Relaxed structures: Fddd RuGa2(010) on P63mc CdSe(10-10)

3 cells of RuGa2(010) on 2 of CdSe(10-10), with [301] along [1-21-3]; the film is strained by −0.1% and −0.3% in the plane and +0.4% along its normal. The learned potential PET-MAD placed the film on the substrate, for up to three pairs of terminations. DFT then relaxed up to 6 Å on each side of the interface, with the rest of the substrate held and the rest of the film rigid, and the same atoms of each slab alone.

The interface (24 Cd, 66 Ga, 33 Ru and 24 Se atoms), relaxed in r2SCAN+rVV10:
147
Lattice="4.3285 7.0487 0 -4.3285 7.0487 0 0 0 57.6" pbc="T T F"
Se -2.165 4.154 7.029
Se 2.163 4.154 7.029
Cd -2.161 6.536 7.866
Cd 2.167 6.535 7.866
Cd 0 3.524 8.377
Cd 0 10.572 8.377
Se 0.001 0.805 8.497
Se 0.001 7.853 8.497
Se -0.001 4.354 10.931
Se -0.001 11.402 10.931
Cd 0.001 7.003 11.016
Cd 0.001 14.052 11.016
Se -2.164 7.919 12.209
Se 2.164 7.919 12.209
Cd -2.164 10.571 12.209
Cd 2.164 10.571 12.209
Se -2.164 4.394 14.708
Se 2.164 4.394 14.708
Cd -2.164 7.047 14.708
Cd 2.164 7.047 14.708
Se 0 0.87 15.957
Cd 0 3.523 15.957
Se 0 7.919 15.957
Cd 0 10.571 15.957
Se 0 4.394 18.456
Cd 0 7.047 18.456
Se 0 11.443 18.456
Cd 0 14.096 18.456
Se -2.164 7.919 19.706
Se 2.164 7.919 19.706
Cd -2.164 10.571 19.706
Cd 2.164 10.571 19.706
Se -2.164 4.394 22.205
Se 2.164 4.394 22.205
Cd -2.164 7.047 22.205
Cd 2.164 7.047 22.205
Cd -0.019 3.504 23.441
Se -0.003 7.937 23.422
Cd 0.005 10.581 23.419
Se -0.013 0.856 23.485
Se 0.119 4.357 25.917
Cd -0.114 6.964 25.851
Se 0.215 11.426 25.89
Cd 4.2 7.005 25.986
Se 2.013 8.162 27.194
Cd -1.908 10.625 27.206
Se -2.223 7.771 27.266
Cd -1.964 4.143 27.666
Ga 0.394 2.985 29.049
Ga 0.342 7.594 29.073
Ga 0.099 12.44 29.054
Ru -1.966 6.548 29.536
Ru 2.476 8.975 29.598
Ru 2.414 4.226 29.825
Ga 0.232 10.062 30.246
Ga 0.214 5.335 30.279
Ga 0.241 0.676 30.356
Ga -1.922 8.931 30.849
Ga -1.953 4.22 30.878
Ga 2.389 6.548 30.868
Ru 0.228 7.746 31.642
Ru 0.203 3.03 31.687
Ru 0.26 12.455 31.696
Ga -1.921 6.577 32.291
Ga 2.39 8.901 32.302
Ga 2.398 4.214 32.366
Ga 0.219 5.39 33.023
Ga 0.247 10.094 33.018
Ga 0.232 0.69 33.051
Ru -1.935 4.217 33.7
Ru 2.385 6.563 33.677
Ru -1.925 8.925 33.671
Ga 0.23 3.042 34.342
Ga 0.23 7.741 34.342
Ga 0.23 12.44 34.342
Ga 2.392 4.218 35.064
Ga -1.936 6.567 35.064
Ga 2.392 8.917 35.064
Ru 0.228 0.692 35.727
Ru 0.228 5.391 35.727
Ru 0.228 10.09 35.727
Ga -1.933 4.214 36.389
Ga 2.396 6.563 36.389
Ga -1.933 8.913 36.389
Ga 0.23 3.04 37.112
Ga 0.23 7.739 37.112
Ga 0.23 12.438 37.112
Ru 2.392 4.213 37.775
Ru -1.936 6.563 37.775
Ru 2.392 8.913 37.775
Ga 0.23 0.693 38.437
Ga 0.23 5.392 38.437
Ga 0.23 10.091 38.437
Ga -1.936 4.218 39.159
Ga 2.392 6.567 39.159
Ga -1.936 8.917 39.159
Ru 0.228 3.042 39.821
Ru 0.228 7.741 39.821
Ru 0.228 12.44 39.821
Ga 2.396 4.214 40.483
Ga -1.933 6.563 40.483
Ga 2.396 8.913 40.483
Ga 0.23 0.69 41.207
Ga 0.23 5.389 41.207
Ga 0.23 10.089 41.207
Ru -1.936 4.214 41.869
Ru 2.392 6.563 41.869
Ru -1.936 8.913 41.869
Ga 0.23 3.042 42.532
Ga 0.23 7.741 42.532
Ga 0.23 12.44 42.532
Ga 2.392 4.218 43.254
Ga -1.936 6.567 43.254
Ga 2.392 8.917 43.254
Ru 0.228 0.692 43.916
Ru 0.228 5.391 43.916
Ru 0.228 10.09 43.916
Ga -1.933 4.214 44.578
Ga 2.396 6.563 44.578
Ga -1.933 8.913 44.578
Ga 0.23 3.04 45.302
Ga 0.23 7.739 45.302
Ga 0.23 12.438 45.302
Ru 2.394 4.214 45.914
Ru -1.934 6.563 45.914
Ru 2.394 8.913 45.914
Ga 0.232 0.693 46.611
Ga 0.233 5.392 46.611
Ga 0.232 10.091 46.611
Ga -1.93 4.218 47.346
Ga 2.399 6.568 47.346
Ga -1.93 8.917 47.346
Ru 0.233 3.04 47.909
Ru 0.233 7.739 47.909
Ru 0.233 12.438 47.909
Ga 2.399 4.217 48.772
Ga -1.93 6.567 48.772
Ga 2.399 8.916 48.772
Ga 0.233 0.692 49.431
Ga 0.233 5.391 49.431
Ga 0.233 10.091 49.431
Ru -1.931 4.215 49.871
Ru 2.397 6.565 49.871
Ru -1.931 8.914 49.871
Ga 0.231 3.041 50.617
Ga 0.231 7.74 50.617
Ga 0.231 12.439 50.617

The strained slab of Fddd RuGa2(010) alone (66 Ga and 33 Ru atoms), relaxed in r2SCAN+rVV10:
99
Lattice="4.3285 7.0487 0 -4.3285 7.0487 0 0 0 35.84" pbc="T T F"
Ga 0.22 3.045 7.098
Ga 0.22 7.744 7.098
Ga 0.22 12.444 7.098
Ru 2.385 4.218 7.79
Ru -1.943 6.568 7.79
Ru 2.385 8.918 7.79
Ga 0.222 0.696 8.404
Ga 0.222 5.394 8.404
Ga 0.222 10.094 8.403
Ga -1.942 4.219 8.936
Ga 2.386 6.568 8.935
Ga -1.942 8.918 8.936
Ru 0.221 3.043 9.803
Ru 0.221 7.742 9.803
Ru 0.221 12.442 9.803
Ga 2.385 4.219 10.391
Ga -1.943 6.569 10.391
Ga 2.385 8.918 10.391
Ga 0.221 0.694 11.137
Ga 0.221 5.394 11.137
Ga 0.221 10.093 11.136
Ru -1.943 4.218 11.786
Ru 2.385 6.568 11.786
Ru -1.943 8.918 11.786
Ga 0.222 3.044 12.442
Ga 0.222 7.743 12.442
Ga 0.222 12.442 12.442
Ga 2.384 4.22 13.164
Ga -1.944 6.569 13.164
Ga 2.384 8.919 13.164
Ru 0.22 0.694 13.826
Ru 0.22 5.393 13.826
Ru 0.22 10.092 13.826
Ga -1.941 4.216 14.488
Ga 2.388 6.565 14.488
Ga -1.941 8.915 14.488
Ga 0.222 3.042 15.212
Ga 0.222 7.741 15.212
Ga 0.222 12.44 15.212
Ru 2.384 4.215 15.874
Ru -1.944 6.565 15.874
Ru 2.384 8.914 15.874
Ga 0.222 0.694 16.537
Ga 0.222 5.393 16.537
Ga 0.222 10.092 16.537
Ga -1.944 4.22 17.259
Ga 2.384 6.569 17.259
Ga -1.944 8.919 17.259
Ru 0.22 3.043 17.921
Ru 0.22 7.742 17.921
Ru 0.22 12.441 17.921
Ga 2.388 4.216 18.583
Ga -1.941 6.565 18.583
Ga 2.388 8.915 18.583
Ga 0.222 0.692 19.307
Ga 0.222 5.391 19.307
Ga 0.222 10.09 19.307
Ru -1.944 4.215 19.969
Ru 2.384 6.565 19.969
Ru -1.944 8.914 19.969
Ga 0.222 3.044 20.632
Ga 0.222 7.743 20.632
Ga 0.222 12.442 20.632
Ga 2.384 4.22 21.354
Ga -1.944 6.569 21.354
Ga 2.384 8.919 21.354
Ru 0.22 0.694 22.016
Ru 0.22 5.393 22.016
Ru 0.22 10.092 22.016
Ga -1.941 4.216 22.678
Ga 2.388 6.565 22.678
Ga -1.941 8.915 22.678
Ga 0.222 3.042 23.401
Ga 0.222 7.741 23.401
Ga 0.222 12.44 23.401
Ru 2.386 4.216 24.014
Ru -1.942 6.565 24.014
Ru 2.386 8.915 24.014
Ga 0.224 0.695 24.711
Ga 0.224 5.394 24.711
Ga 0.224 10.093 24.711
Ga -1.938 4.22 25.445
Ga 2.39 6.57 25.445
Ga -1.938 8.919 25.445
Ru 0.225 3.042 26.009
Ru 0.225 7.741 26.009
Ru 0.225 12.44 26.009
Ga 2.391 4.219 26.872
Ga -1.938 6.569 26.872
Ga 2.391 8.918 26.872
Ga 0.225 0.694 27.531
Ga 0.225 5.393 27.531
Ga 0.225 10.092 27.531
Ru -1.939 4.217 27.971
Ru 2.389 6.566 27.971
Ru -1.939 8.916 27.971
Ga 0.223 3.043 28.717
Ga 0.223 7.742 28.717
Ga 0.223 12.441 28.717
